Relaxed structures from a DFT study of Zr in place of Al at the 180° domain wall on (21-30) in wurtzite AlN

They can include metastable forms and reference structures, such as a clean host or a free molecule. Learned potentials proposed many of the starting structures, and made any amorphous part.

The defect with the wall at one place (Al107N108Zr, charge +1), relaxed in r2SCAN+rVV10:
216
Lattice="9.9454 0 0 0 8.2116 0 -0.0002 2.931 27.5021" pbc="T T T"
N 2.644 0.241 0.373
N 7.616 0.241 0.374
Al 4.557 0.251 0.378
Al 9.53 0.251 0.377
N 0.157 1.98 0.71
Al 2.072 1.97 0.713
N 5.129 1.981 0.712
Al 7.043 1.97 0.713
N 2.642 5.528 1.394
Al 4.561 5.529 1.399
N 7.614 5.528 1.394
Al 9.533 5.529 1.397
N 0.173 7.276 1.704
Al 2.058 7.272 1.695
N 5.145 7.277 1.706
Al 7.03 7.272 1.695
N 2.657 2.59 2.384
Al 4.546 2.587 2.376
N 7.629 2.59 2.384
Al 9.519 2.587 2.373
N 0.172 4.339 2.717
Al 2.062 4.345 2.711
N 5.144 4.34 2.723
Al 7.034 4.345 2.711
N 2.654 7.867 3.394
Al 4.549 7.868 3.394
N 7.626 7.867 3.394
Al 9.522 7.867 3.391
N 0.169 1.412 3.729
Al 2.066 1.411 3.728
N 5.141 1.413 3.735
Al 7.037 1.411 3.728
N 2.657 4.931 4.41
Al 4.551 4.93 4.408
N 7.628 4.931 4.41
Al 9.524 4.931 4.398
N 0.17 6.688 4.741
Al 2.068 6.69 4.737
N 5.142 6.69 4.748
Al 7.04 6.69 4.737
N 2.657 1.999 5.426
Al 4.553 1.998 5.419
N 7.629 1.999 5.425
Al 9.526 1.998 5.409
N 0.172 3.755 5.747
Al 2.069 3.757 5.75
N 5.143 3.757 5.766
Al 7.038 3.757 5.751
N 2.657 7.277 6.438
Al 4.554 7.277 6.432
N 7.63 7.278 6.438
Al 9.527 7.276 6.423
N 0.172 0.821 6.766
Al 2.068 0.823 6.764
N 5.143 0.824 6.781
Al 7.04 0.824 6.766
Al 4.557 4.345 7.449
Al 9.525 4.346 7.418
N 2.661 4.346 7.452
N 7.628 4.346 7.452
N 0.171 6.097 7.781
Al 2.068 6.102 7.776
N 5.143 6.106 7.796
Al 7.037 6.104 7.776
Al 9.529 1.409 8.44
N 2.656 1.409 8.47
Al 4.553 1.412 8.461
N 7.631 1.411 8.469
N 0.175 3.173 8.767
Al 2.072 3.168 8.782
N 5.142 3.169 8.817
Al 7.035 3.167 8.785
N 2.661 6.689 9.483
Al 4.55 6.69 9.48
N 7.632 6.693 9.481
Al 9.522 6.679 9.459
N 0.179 8.423 9.79
Al 2.071 8.441 9.809
N 5.143 8.447 9.829
Al 7.029 8.445 9.806
Al 9.514 3.787 10.416
N 2.673 3.761 10.495
Al 4.561 3.768 10.503
N 7.635 3.767 10.493
N 0.158 5.513 10.823
Al 2.087 5.509 10.803
N 5.126 5.514 10.822
Al 7.044 5.517 10.8
Al 9.519 9.024 11.425
N 2.658 9.042 11.496
Al 4.576 9.061 11.498
N 7.616 9.051 11.488
N 0.182 2.543 11.675
Al 2.115 2.56 11.785
Al 7.058 2.573 11.805
N 5.156 2.591 11.861
N 2.174 6.11 12.597
Al 5.223 6.127 12.59
N 7.134 6.13 12.586
Al 0.266 6.193 12.572
Al 2.75 7.845 12.94
N 4.658 7.854 12.944
Al 7.709 7.86 12.938
N 9.636 7.911 12.937
Zr 0.062 3.172 13.605
N 2.179 3.17 13.599
Al 5.263 3.182 13.632
N 7.287 3.177 13.617
Al 2.775 4.939 13.929
N 4.669 4.927 13.937
Al 7.67 5.009 13.954
N 9.566 5.122 13.97
Al 5.231 8.439 14.62
N 7.118 8.432 14.623
N 2.16 8.452 14.621
Al 0.272 8.393 14.656
Al 2.77 1.99 14.966
N 4.669 2.003 14.955
Al 7.666 1.953 15.029
N 9.562 1.878 15.108
N 2.166 5.512 15.627
Al 5.222 5.523 15.66
N 7.113 5.522 15.656
Al 0.275 5.552 15.698
Al 2.751 7.277 15.993
N 4.64 7.282 15.98
Al 7.714 7.275 16.006
N 9.612 7.274 16.021
Al 0.27 2.562 16.744
N 2.162 2.576 16.651
Al 5.221 2.586 16.684
N 7.112 2.583 16.684
Al 2.745 4.342 17.004
N 4.637 4.344 16.995
Al 7.711 4.342 17.011
N 9.617 4.33 16.989
Al 0.258 7.865 17.713
N 2.154 7.86 17.674
Al 5.229 7.863 17.687
N 7.126 7.865 17.681
Al 2.747 9.616 18.03
N 4.638 9.62 18.016
Al 7.713 9.619 18.047
N 9.61 9.614 18.061
Al 0.256 4.927 18.709
N 2.151 4.927 18.684
Al 5.23 4.93 18.701
N 7.129 4.929 18.691
Al 2.744 6.686 19.039
N 4.641 6.687 19.027
Al 7.715 6.687 19.044
N 9.612 6.682 19.038
Al 0.26 10.207 19.747
N 2.156 10.208 19.708
Al 5.227 10.208 19.722
N 7.123 10.209 19.718
N 4.64 3.756 20.041
N 9.612 3.755 20.047
Al 2.744 3.756 20.052
Al 7.715 3.755 20.057
Al 0.257 7.272 20.738
N 2.154 7.274 20.72
Al 5.229 7.275 20.731
N 7.126 7.275 20.723
Al 2.745 9.032 21.071
N 4.64 9.032 21.061
Al 7.715 9.032 21.076
N 9.612 9.028 21.074
Al 0.258 4.343 21.748
N 2.155 4.343 21.733
Al 5.23 4.342 21.743
N 7.127 4.343 21.736
Al 2.745 6.1 22.081
N 4.641 6.1 22.072
Al 7.716 6.1 22.083
N 9.613 6.099 22.077
Al 0.258 9.619 22.769
N 2.156 9.621 22.753
Al 5.23 9.62 22.761
N 7.127 9.622 22.757
Al 2.747 3.169 23.09
N 4.642 3.169 23.086
Al 7.719 3.169 23.092
N 9.615 3.168 23.088
Al 0.26 6.688 23.772
N 2.157 6.686 23.764
Al 5.232 6.688 23.769
N 7.129 6.686 23.766
Al 2.749 8.443 24.105
N 4.644 8.444 24.105
Al 7.721 8.443 24.108
N 9.616 8.443 24.109
Al 0.263 3.754 24.787
N 2.154 3.76 24.776
Al 5.236 3.754 24.786
N 7.126 3.76 24.777
Al 2.752 5.511 25.122
N 4.641 5.509 25.114
Al 7.724 5.511 25.124
N 9.614 5.509 25.116
Al 0.268 9.039 25.805
N 2.153 9.034 25.793
Al 5.24 9.039 25.803
N 7.125 9.034 25.794
Al 2.737 10.782 26.099
N 4.656 10.783 26.104
Al 7.709 10.782 26.099
N 9.629 10.783 26.104
Al 0.254 6.129 26.785
N 2.168 6.118 26.787
Al 5.226 6.129 26.785
N 7.14 6.118 26.787
Al 2.741 7.848 27.121
Al 7.713 7.848 27.121
N 4.655 7.858 27.125
N 9.626 7.857 27.125

The defect with the wall at one place (Al107N108Zr, charge +1), relaxed in r2SCAN+rVV10:
216
Lattice="9.9454 0 0 0 8.2116 0 -0.0002 2.931 27.5021" pbc="T T T"
N 2.644 0.241 0.374
N 7.616 0.241 0.374
Al 4.557 0.251 0.378
Al 9.53 0.251 0.377
N 0.157 1.981 0.711
Al 2.072 1.97 0.713
N 5.129 1.981 0.712
Al 7.043 1.97 0.713
N 2.642 5.528 1.394
Al 4.561 5.529 1.399
N 7.614 5.528 1.394
Al 9.533 5.529 1.397
N 0.172 7.277 1.704
Al 2.058 7.272 1.695
N 5.144 7.277 1.707
Al 7.03 7.272 1.695
N 2.656 2.59 2.384
Al 4.546 2.588 2.376
N 7.629 2.59 2.384
Al 9.518 2.588 2.373
N 0.172 4.34 2.716
Al 2.062 4.346 2.71
N 5.143 4.34 2.723
Al 7.033 4.346 2.71
N 2.653 7.867 3.395
Al 4.548 7.868 3.395
N 7.626 7.867 3.394
Al 9.521 7.868 3.391
N 0.168 1.412 3.729
Al 2.064 1.411 3.729
N 5.14 1.413 3.736
Al 7.037 1.411 3.728
N 2.656 4.932 4.41
Al 4.55 4.931 4.407
N 7.627 4.932 4.409
Al 9.522 4.932 4.397
N 0.168 6.689 4.742
Al 2.067 6.691 4.738
N 5.141 6.69 4.748
Al 7.038 6.691 4.737
N 2.656 1.999 5.426
Al 4.552 1.999 5.419
N 7.628 2 5.425
Al 9.525 1.998 5.41
N 0.171 3.756 5.746
Al 2.068 3.758 5.749
Al 7.036 3.758 5.748
N 5.141 3.757 5.764
N 2.655 7.278 6.441
Al 4.552 7.279 6.432
N 7.628 7.279 6.438
Al 9.525 7.277 6.424
N 0.17 0.823 6.769
Al 2.067 0.824 6.766
N 5.141 0.826 6.782
Al 7.038 0.825 6.766
N 2.66 4.347 7.449
Al 4.554 4.346 7.445
N 7.626 4.347 7.448
Al 9.523 4.346 7.415
N 0.17 6.096 7.782
Al 2.068 6.101 7.78
N 5.14 6.105 7.796
Al 7.036 6.105 7.776
Al 9.528 1.411 8.445
N 2.654 1.413 8.473
Al 4.552 1.413 8.463
N 7.63 1.414 8.471
N 0.173 3.178 8.765
Al 2.07 3.175 8.782
N 5.141 3.173 8.813
Al 7.033 3.172 8.783
N 2.652 6.684 9.489
Al 4.548 6.693 9.475
N 7.627 6.689 9.48
Al 9.523 6.682 9.454
N 0.172 8.427 9.795
Al 2.069 8.44 9.804
Al 7.031 8.446 9.802
N 5.138 8.452 9.831
Al 9.514 3.783 10.414
N 2.668 3.77 10.491
Al 4.561 3.764 10.498
N 7.631 3.771 10.488
Al 2.066 5.521 10.845
N 5.139 5.519 10.842
Al 7.023 5.525 10.822
N 0.164 5.519 10.853
N 2.669 9.028 11.516
Al 4.556 9.043 11.522
N 7.632 9.037 11.511
Al 9.512 9.005 11.457
N 0.179 2.539 11.669
Al 2.119 2.563 11.776
Al 7.058 2.576 11.796
N 5.15 2.587 11.852
N 2.647 6.115 12.531
Al 4.566 6.136 12.509
N 7.587 6.143 12.5
Al 9.494 6.207 12.487
Al 7.023 7.874 12.849
N 0.16 7.913 12.859
Al 2.083 7.857 12.856
N 5.117 7.872 12.866
Zr 0.071 3.177 13.599
N 2.183 3.164 13.594
Al 5.267 3.182 13.623
N 7.279 3.174 13.608
Al 2.772 4.914 13.965
N 4.696 4.915 13.954
Al 7.645 4.993 13.972
N 9.582 5.104 13.997
N 7.129 8.434 14.644
N 2.176 8.452 14.645
Al 0.261 8.397 14.685
Al 5.213 8.446 14.654
Al 7.671 1.948 15.021
Al 2.774 1.981 14.963
N 4.668 2.006 14.952
N 9.562 1.882 15.103
N 2.165 5.511 15.634
Al 0.278 5.549 15.7
Al 5.227 5.521 15.658
N 7.113 5.526 15.66
Al 2.753 7.276 15.99
N 4.637 7.274 15.984
Al 7.718 7.278 16.001
N 9.611 7.268 16.027
N 2.164 2.576 16.648
Al 0.272 2.564 16.742
Al 5.225 2.589 16.682
N 7.115 2.585 16.678
Al 2.748 4.338 17.011
N 4.64 4.345 16.998
Al 7.715 4.341 17.013
N 9.619 4.33 16.994
Al 0.262 7.864 17.718
N 2.157 7.857 17.676
Al 5.232 7.861 17.69
N 7.128 7.864 17.681
Al 2.748 9.614 18.027
N 4.641 9.619 18.013
Al 7.714 9.619 18.043
N 9.613 9.613 18.059
Al 0.258 4.926 18.712
N 2.153 4.926 18.687
Al 5.233 4.929 18.703
N 7.131 4.928 18.691
Al 2.746 6.685 19.041
N 4.643 6.686 19.028
Al 7.717 6.687 19.045
N 9.614 6.681 19.04
Al 0.262 10.206 19.746
N 2.158 10.207 19.707
Al 5.229 10.207 19.72
N 7.125 10.208 19.716
N 4.642 3.755 20.041
N 9.614 3.753 20.049
Al 2.746 3.754 20.053
Al 7.717 3.754 20.058
Al 0.259 7.272 20.74
N 2.156 7.274 20.721
Al 5.231 7.274 20.732
N 7.128 7.275 20.724
Al 2.747 9.031 21.07
N 4.642 9.032 21.06
Al 7.717 9.032 21.075
N 9.614 9.028 21.074
Al 0.259 4.342 21.749
N 2.156 4.342 21.734
Al 5.232 4.341 21.744
N 7.128 4.343 21.737
Al 2.747 6.099 22.081
N 4.643 6.099 22.072
Al 7.718 6.1 22.084
N 9.615 6.098 22.078
Al 0.259 9.619 22.769
N 2.157 9.621 22.753
Al 5.231 9.62 22.761
N 7.129 9.621 22.756
Al 2.748 3.169 23.091
N 4.643 3.168 23.086
Al 7.72 3.169 23.093
N 9.616 3.168 23.089
Al 0.261 6.687 23.772
N 2.158 6.686 23.765
Al 5.234 6.687 23.769
N 7.13 6.686 23.766
Al 2.75 8.442 24.105
N 4.645 8.444 24.104
Al 7.722 8.442 24.107
N 9.617 8.443 24.109
Al 0.264 3.754 24.788
N 2.155 3.759 24.776
Al 5.237 3.754 24.786
N 7.127 3.76 24.777
Al 2.753 5.511 25.123
N 4.642 5.509 25.114
Al 7.725 5.511 25.124
N 9.614 5.508 25.116
Al 0.268 9.039 25.805
N 2.154 9.034 25.793
Al 5.24 9.039 25.803
N 7.125 9.034 25.794
Al 2.738 10.782 26.099
N 4.657 10.783 26.104
Al 7.71 10.782 26.1
N 9.629 10.783 26.105
Al 0.255 6.129 26.785
N 2.169 6.118 26.787
Al 5.227 6.129 26.785
N 7.141 6.118 26.788
Al 2.741 7.848 27.121
Al 7.713 7.848 27.121
N 4.655 7.858 27.125
N 9.627 7.858 27.125

The defect with the wall at one place (Al107N108Zr, charge +1), relaxed in r2SCAN+rVV10:
216
Lattice="9.9454 0 0 0 8.2116 0 -0.0002 2.931 27.5021" pbc="T T T"
N 2.648 0.241 0.375
N 7.62 0.241 0.375
Al 4.561 0.251 0.379
Al 9.533 0.251 0.379
N 0.161 1.981 0.712
Al 2.075 1.97 0.714
N 5.133 1.981 0.713
Al 7.047 1.97 0.715
N 2.645 5.528 1.395
Al 4.564 5.529 1.4
N 7.617 5.528 1.396
Al 9.536 5.529 1.398
N 0.175 7.277 1.706
Al 2.061 7.272 1.696
N 5.148 7.277 1.708
Al 7.033 7.272 1.697
N 2.66 2.591 2.385
Al 4.549 2.588 2.377
N 7.632 2.59 2.385
Al 9.521 2.588 2.374
N 0.174 4.34 2.719
Al 2.065 4.346 2.711
N 5.147 4.34 2.724
Al 7.037 4.346 2.713
N 2.656 7.867 3.396
Al 4.552 7.868 3.396
N 7.628 7.867 3.397
Al 9.524 7.868 3.393
N 0.171 1.412 3.731
Al 2.067 1.412 3.729
N 5.143 1.414 3.736
Al 7.039 1.412 3.73
N 2.658 4.933 4.41
Al 4.553 4.932 4.408
N 7.629 4.932 4.413
Al 9.525 4.932 4.4
N 0.171 6.689 4.745
Al 2.069 6.691 4.738
N 5.144 6.691 4.75
Al 7.041 6.691 4.74
N 2.658 2.001 5.426
Al 4.555 2 5.419
N 7.63 2 5.428
Al 9.527 1.999 5.411
N 0.173 3.756 5.749
Al 2.07 3.759 5.749
N 5.144 3.758 5.765
Al 7.039 3.758 5.753
N 2.658 7.279 6.441
Al 4.555 7.279 6.433
N 7.63 7.278 6.443
Al 9.527 7.277 6.426
N 0.172 0.823 6.768
Al 2.069 0.826 6.764
N 5.144 0.826 6.781
Al 7.04 0.825 6.768
N 2.661 4.348 7.448
Al 4.556 4.347 7.444
Al 9.524 4.347 7.419
N 7.628 4.346 7.456
N 0.171 6.097 7.785
Al 2.07 6.103 7.779
N 5.143 6.106 7.798
Al 7.039 6.104 7.783
Al 9.528 1.41 8.443
N 2.655 1.416 8.47
Al 4.553 1.414 8.461
N 7.632 1.413 8.472
N 0.172 3.176 8.769
Al 2.07 3.177 8.781
N 5.145 3.172 8.81
Al 7.037 3.17 8.794
N 2.656 6.689 9.486
Al 4.555 6.693 9.478
N 7.629 6.689 9.492
Al 9.525 6.681 9.46
N 0.171 8.43 9.794
Al 2.068 8.445 9.8
Al 7.034 8.45 9.806
N 5.143 8.454 9.826
Al 9.514 3.778 10.42
N 2.67 3.776 10.483
Al 4.562 3.773 10.484
N 7.621 3.755 10.51
Al 2.067 5.525 10.831
N 5.144 5.525 10.849
Al 7.035 5.52 10.833
N 0.162 5.519 10.856
N 2.672 9.032 11.507
Al 4.558 9.028 11.514
N 7.622 9.043 11.518
Al 9.511 9.008 11.454
N 0.222 2.538 11.679
Al 2.117 2.572 11.781
N 5.114 2.591 11.872
Al 7.011 2.58 11.851
N 2.668 6.128 12.529
Al 4.551 6.123 12.533
N 7.624 6.102 12.548
Al 9.507 6.181 12.523
Al 2.079 7.876 12.844
N 0.15 7.916 12.851
N 5.128 7.864 12.859
Al 7.04 7.86 12.851
Al 4.516 3.196 13.539
N 2.503 3.182 13.55
N 7.602 3.172 13.561
Zr 9.716 3.189 13.555
N 5.085 4.928 13.885
Al 7.01 4.929 13.881
Al 2.144 5.005 13.906
N 0.21 5.123 13.921
N 2.166 8.434 14.644
N 7.136 8.437 14.64
Al 5.217 8.461 14.642
Al 0.261 8.391 14.678
Al 7.675 1.94 15.026
Al 2.727 1.954 15.01
N 4.631 1.992 14.968
N 9.61 1.882 15.113
N 2.209 5.529 15.694
Al 5.212 5.527 15.684
N 7.133 5.514 15.654
Al 0.298 5.56 15.745
Al 2.773 7.282 16.001
N 4.65 7.285 15.98
Al 7.719 7.259 15.986
N 9.607 7.267 16.022
Al 0.276 2.567 16.749
N 2.158 2.581 16.673
Al 5.228 2.585 16.665
N 7.12 2.583 16.669
Al 2.766 4.336 17.024
N 4.649 4.336 17.003
Al 7.719 4.343 16.998
N 9.62 4.329 16.997
Al 0.263 7.869 17.716
N 2.161 7.865 17.681
Al 5.243 7.865 17.69
N 7.136 7.859 17.673
Al 2.756 9.616 18.041
N 4.649 9.622 18.012
Al 7.717 9.615 18.04
N 9.613 9.615 18.063
Al 0.264 4.925 18.719
N 2.159 4.925 18.697
Al 5.243 4.927 18.706
N 7.139 4.925 18.687
Al 2.751 6.686 19.042
N 4.649 6.686 19.025
Al 7.722 6.685 19.04
N 9.621 6.681 19.038
Al 0.265 10.205 19.749
N 2.162 10.208 19.716
Al 5.235 10.208 19.72
N 7.13 10.207 19.714
N 4.648 3.755 20.044
Al 2.752 3.755 20.061
Al 7.722 3.753 20.055
N 9.619 3.752 20.052
Al 0.264 7.272 20.741
N 2.161 7.274 20.723
Al 5.237 7.273 20.73
N 7.133 7.273 20.721
Al 2.752 9.031 21.075
N 4.648 9.031 21.06
Al 7.721 9.031 21.074
N 9.618 9.027 21.076
N 2.161 4.342 21.739
Al 5.237 4.341 21.746
N 7.133 4.342 21.736
Al 0.264 4.342 21.752
Al 2.751 6.1 22.084
N 4.648 6.099 22.072
Al 7.723 6.099 22.082
N 9.62 6.098 22.079
Al 0.264 9.618 22.771
N 2.162 9.621 22.757
Al 5.236 9.62 22.762
N 7.133 9.62 22.756
Al 2.753 3.168 23.095
N 4.648 3.168 23.088
Al 7.724 3.168 23.093
N 9.62 3.167 23.091
Al 0.265 6.687 23.773
N 2.162 6.686 23.767
Al 5.238 6.687 23.769
N 7.135 6.685 23.766
Al 2.754 8.442 24.108
N 4.649 8.443 24.105
Al 7.726 8.442 24.107
N 9.621 8.442 24.111
Al 0.268 3.754 24.79
N 2.159 3.759 24.779
Al 5.241 3.754 24.787
N 7.131 3.759 24.778
Al 2.757 5.511 25.125
N 4.646 5.509 25.115
Al 7.729 5.511 25.124
N 9.618 5.508 25.117
Al 0.272 9.039 25.807
N 2.158 9.034 25.795
Al 5.245 9.039 25.804
N 7.13 9.034 25.795
Al 2.742 10.782 26.101
N 4.661 10.783 26.106
Al 7.714 10.782 26.101
N 9.633 10.783 26.106
Al 0.258 6.129 26.787
N 2.173 6.118 26.788
Al 5.231 6.129 26.786
N 7.145 6.118 26.788
Al 2.745 7.848 27.122
Al 7.716 7.848 27.122
N 4.659 7.858 27.126
N 9.63 7.857 27.127

The defect with the wall at one place (Al107N108Zr, charge +1), relaxed in r2SCAN+rVV10:
216
Lattice="9.9454 0 0 0 8.2116 0 -0.0002 2.931 27.5021" pbc="T T T"
N 2.648 0.241 0.375
N 7.62 0.24 0.374
Al 4.561 0.252 0.379
Al 9.534 0.251 0.378
N 0.16 1.981 0.712
Al 2.075 1.97 0.715
N 5.133 1.982 0.714
Al 7.047 1.97 0.714
N 2.644 5.528 1.396
Al 4.564 5.529 1.401
N 7.616 5.527 1.395
Al 9.536 5.529 1.399
N 0.174 7.277 1.706
Al 2.06 7.272 1.696
N 5.147 7.278 1.709
Al 7.032 7.271 1.696
N 2.658 2.59 2.386
Al 4.547 2.588 2.377
N 7.63 2.59 2.386
Al 9.52 2.588 2.375
N 0.172 4.34 2.72
Al 2.063 4.345 2.712
N 5.145 4.34 2.725
Al 7.035 4.345 2.713
N 2.653 7.867 3.396
Al 4.549 7.868 3.396
N 7.626 7.866 3.397
Al 9.521 7.868 3.393
N 0.167 1.412 3.732
Al 2.064 1.411 3.73
N 5.14 1.413 3.737
Al 7.036 1.411 3.731
N 2.654 4.931 4.412
Al 4.549 4.931 4.409
N 7.626 4.931 4.413
Al 9.521 4.931 4.402
N 0.167 6.689 4.745
Al 2.065 6.69 4.739
Al 7.037 6.69 4.74
N 5.139 6.69 4.75
N 2.653 1.999 5.428
Al 4.55 1.999 5.42
N 7.625 1.999 5.429
Al 9.522 1.998 5.413
N 0.167 3.756 5.753
Al 2.064 3.758 5.752
N 5.139 3.757 5.767
Al 7.034 3.757 5.754
N 2.652 7.278 6.441
Al 4.549 7.278 6.433
N 7.624 7.278 6.443
Al 9.521 7.277 6.426
N 0.166 0.822 6.772
Al 2.063 0.825 6.768
N 5.137 0.825 6.783
Al 7.034 0.824 6.769
Al 4.548 4.346 7.446
Al 9.518 4.346 7.424
N 2.653 4.346 7.452
N 7.622 4.345 7.457
N 0.165 6.098 7.786
Al 2.063 6.102 7.78
N 5.136 6.104 7.797
Al 7.031 6.104 7.782
Al 9.52 1.41 8.447
N 2.648 1.414 8.473
Al 4.545 1.413 8.463
N 7.623 1.412 8.474
N 0.163 3.174 8.778
Al 2.061 3.174 8.788
N 5.136 3.172 8.813
Al 7.029 3.17 8.793
N 2.648 6.689 9.485
Al 4.545 6.691 9.476
N 7.621 6.689 9.488
Al 9.516 6.683 9.459
N 0.163 8.433 9.801
Al 2.061 8.445 9.808
Al 7.027 8.447 9.81
N 5.134 8.45 9.828
Al 9.51 3.775 10.432
N 2.652 3.772 10.492
Al 4.543 3.77 10.488
N 7.614 3.756 10.509
N 0.154 5.521 10.848
Al 2.058 5.526 10.831
N 5.135 5.523 10.847
Al 7.027 5.522 10.831
N 2.653 9.024 11.515
Al 4.544 9.026 11.511
N 7.613 9.04 11.52
Al 9.507 9.011 11.462
N 0.205 2.55 11.721
Al 2.109 2.572 11.807
Al 6.978 2.575 11.825
N 5.09 2.588 11.868
N 2.653 6.126 12.526
Al 4.539 6.117 12.528
N 7.619 6.105 12.541
Al 9.509 6.166 12.515
N 0.158 7.907 12.873
Al 2.057 7.876 12.88
N 5.143 7.865 12.881
Al 7.027 7.868 12.883
N 2.569 3.171 13.568
Al 4.507 3.176 13.571
N 7.521 3.169 13.562
Zr 9.588 3.18 13.582
N 5.064 4.934 13.886
Al 2.144 4.983 13.895
Al 6.975 4.95 13.867
N 0.206 5.091 13.906
N 2.65 8.439 14.561
Al 9.529 8.415 14.588
Al 4.559 8.458 14.559
N 7.613 8.46 14.562
N 5.075 1.998 14.913
Al 6.981 1.956 14.92
N 0.213 1.888 15.03
Al 2.14 1.953 14.96
N 7.13 5.508 15.643
N 2.207 5.522 15.684
Al 5.214 5.53 15.683
Al 0.304 5.565 15.726
Al 7.7 7.238 16.016
Al 2.767 7.257 16.028
N 4.675 7.271 16.005
N 9.616 7.254 16.032
N 2.213 2.595 16.711
Al 5.215 2.595 16.713
N 7.139 2.581 16.671
Al 0.304 2.581 16.775
Al 2.781 4.343 17.024
N 4.657 4.347 17.008
Al 7.729 4.33 16.984
N 9.629 4.331 16.983
Al 0.272 7.871 17.7
N 2.165 7.871 17.681
Al 5.253 7.865 17.69
N 7.139 7.864 17.678
Al 2.774 9.617 18.047
N 4.657 9.614 18.028
Al 7.728 9.622 18.02
N 9.621 9.615 18.048
Al 0.27 4.933 18.712
N 2.166 4.933 18.696
Al 5.255 4.935 18.71
N 7.151 4.927 18.677
Al 2.758 6.689 19.047
N 4.656 6.689 19.03
Al 7.733 6.686 19.04
N 9.629 6.688 19.033
Al 0.272 10.205 19.744
N 2.168 10.208 19.719
Al 5.249 10.208 19.728
N 7.142 10.207 19.707
N 4.656 3.756 20.042
Al 7.73 3.754 20.049
N 9.628 3.754 20.044
Al 2.758 3.757 20.058
Al 0.271 7.274 20.737
N 2.168 7.277 20.725
Al 5.244 7.276 20.733
N 7.141 7.274 20.72
Al 2.759 9.034 21.078
N 4.655 9.033 21.064
Al 7.728 9.033 21.07
N 9.625 9.029 21.072
Al 0.27 4.343 21.747
N 2.167 4.344 21.738
Al 5.243 4.342 21.745
N 7.14 4.342 21.731
Al 2.757 6.101 22.084
N 4.654 6.1 22.073
Al 7.729 6.1 22.081
N 9.626 6.099 22.076
Al 0.269 9.62 22.768
N 2.167 9.622 22.759
Al 5.242 9.621 22.764
N 7.139 9.621 22.753
Al 2.758 3.17 23.093
N 4.653 3.169 23.087
Al 7.73 3.169 23.09
N 9.626 3.169 23.088
Al 0.27 6.688 23.771
N 2.167 6.686 23.767
Al 5.243 6.688 23.77
N 7.139 6.686 23.765
Al 2.758 8.443 24.108
N 4.653 8.444 24.107
Al 7.73 8.443 24.106
N 9.625 8.443 24.109
Al 0.271 3.755 24.788
N 2.162 3.76 24.778
Al 5.244 3.755 24.787
N 7.135 3.76 24.776
Al 2.76 5.512 25.125
N 4.649 5.51 25.116
Al 7.732 5.511 25.123
N 9.621 5.509 25.116
Al 0.274 9.039 25.806
N 2.16 9.034 25.796
Al 5.247 9.04 25.805
N 7.132 9.034 25.794
Al 2.744 10.782 26.101
N 4.663 10.784 26.106
Al 7.716 10.782 26.099
N 9.635 10.784 26.105
Al 0.26 6.13 26.786
N 2.174 6.118 26.789
Al 5.232 6.13 26.787
N 7.146 6.117 26.788
Al 2.746 7.848 27.123
Al 7.718 7.848 27.121
N 4.66 7.859 27.128
N 9.631 7.858 27.126
